Relaxed surfaces of CaZn2N2 (P-3m1)

Miller indices refer to the conventional cell with roughly a = 3.4 Å, c = 6.0 Å. A slab's termination, or an adsorbate's site, needn't be the most stable one. Unless it was free, the lattice is the bulk crystal's, which may come from another functional.

A (0001) slab (4 Ca, 8 N and 8 Zn atoms), relaxed in r2SCAN with the first 6 atoms held:
20
Lattice="3.4403 0 0 -1.7202 2.9794 0 0 0 37.2751" pbc="T T F"
Ca 0 0 15.649
N 1.72 0.993 17.211
Zn 0 1.986 17.811
Zn 1.72 0.993 19.464
N 0 1.986 20.065
Ca 0 0 21.626
Zn 1.72 0.993 7.572
N 0 1.986 8.085
Ca 0 0 9.674
N 1.72 0.993 11.235
Zn 0 1.986 11.834
Zn 1.72 0.993 13.486
N 0 1.986 14.088
N 1.72 0.993 23.187
Zn 0 1.986 23.789
Zn 1.72 0.993 25.441
N 0 1.986 26.04
Ca 0 0 27.602
N 1.72 0.993 29.19
Zn 0 1.986 29.703
